Relaxed surfaces of GeTe (Fm-3m)

Miller indices refer to the conventional cell with roughly a = 5.9 Å. A slab's termination, or an adsorbate's site, needn't be the most stable one. Unless it was free, the lattice is the bulk crystal's, which may come from another functional.

A (100) slab (5 Ge and 5 Te atoms), relaxed in r2SCAN+rVV10 with the first 2 atoms held:
10
Lattice="4.2034 0 0 0 4.2034 0 0 0 26.149" pbc="T T F"
Ge 0 0 13.075
Te 2.102 2.102 13.075
Te 2.102 2.102 7.128
Ge 0 0 7.336
Ge 2.102 2.102 9.972
Te 0 0 10.095
Te 0 0 16.054
Ge 2.102 2.102 16.177
Ge 0 0 18.813
Te 2.102 2.102 19.021

A (210) slab (12 Ge and 12 Te atoms), relaxed in r2SCAN+rVV10 with the first 8 atoms held:
24
Lattice="5.9445 0 0 -2.9723 6.6462 0 0 0 28.8816" pbc="T T F"
Te 0 3.988 12.447
Ge 2.972 3.988 12.447
Te 0 0 13.776
Ge 2.972 0 13.776
Ge 0 2.658 15.105
Te 2.972 2.658 15.105
Te 0 5.317 16.435
Ge 2.972 5.317 16.435
Te 0 6.599 7.128
Ge 0 0.071 7.412
Te 0 2.607 8.407
Ge 2.972 2.357 8.474
Ge 0 5.418 9.656
Te 2.972 5.335 9.781
Ge 0 1.386 11.025
Te 2.972 1.34 11.068
Te 0 1.319 17.813
Ge 2.972 1.273 17.857
Te 2.972 3.97 19.101
Ge 0 3.886 19.225
Ge 0 0.301 20.407
Te 2.972 0.052 20.475
Ge 2.972 2.587 21.47
Te 0 2.705 21.754

A (111) slab (10 Ge and 10 Te atoms), relaxed in r2SCAN+rVV10 with the first 10 atoms held:
20
Lattice="4.2034 0 0 0 7.2805 0 0 0 31.4203" pbc="T T F"
Te 0 0 12.278
Te 2.102 3.64 12.278
Ge 2.102 1.213 13.994
Ge 0 4.854 13.994
Te 0 2.427 15.71
Te 2.102 6.067 15.71
Ge 0 0 17.426
Ge 2.102 3.64 17.426
Te 2.102 1.213 19.142
Te 0 4.854 19.142
Ge 0 7.224 7.469
Te 2.102 1.22 8.798
Te 0 4.851 8.784
Ge 2.102 5.989 10.313
Ge 0 2.361 10.803
Ge 0 2.493 20.618
Ge 2.102 6.145 21.108
Te 0 0.003 22.636
Te 2.102 3.634 22.622
Ge 0 4.91 23.951

A (311) slab (18 Ge and 18 Te atoms), relaxed in r2SCAN+rVV10 with the first 18 atoms held:
36
Lattice="7.2805 0 0 2.4268 8.0489 0 0 0 30.391" pbc="T T F"
Te 3.64 3.293 11.611
Te 4.854 7.317 11.611
Ge 4.854 0.732 12.507
Ge 6.067 4.756 12.507
Te 7.281 2.195 13.403
Te 8.494 6.22 13.403
Ge 2.427 3.659 14.299
Ge 3.64 7.683 14.299
Te 3.64 1.098 15.196
Te 4.854 5.122 15.196
Ge 6.067 2.561 16.092
Ge 7.281 6.585 16.092
Te 0 0 16.988
Te 1.213 4.024 16.988
Ge 2.427 1.463 17.884
Ge 3.64 5.488 17.884
Te 4.854 2.927 18.78
Te 6.067 6.951 18.78
Ge 2.577 8.013 7.428
Te 2.328 1.461 8.019
Te 3.57 5.503 8.041
Ge 5.744 7.08 8.961
Ge 4.916 3.088 9.186
Te 6.074 0.36 9.814
Te 7.251 4.409 9.852
Ge 1.139 1.95 10.571
Ge 2.461 5.914 10.648
Ge 7.246 4.33 19.743
Ge 6.142 0.246 19.82
Te 2.456 5.835 20.54
Te 1.207 1.836 20.577
Ge 4.792 7.156 21.205
Ge 3.963 3.164 21.43
Te 6.138 4.741 22.35
Te 4.952 0.734 22.372
Ge 7.13 2.231 22.963
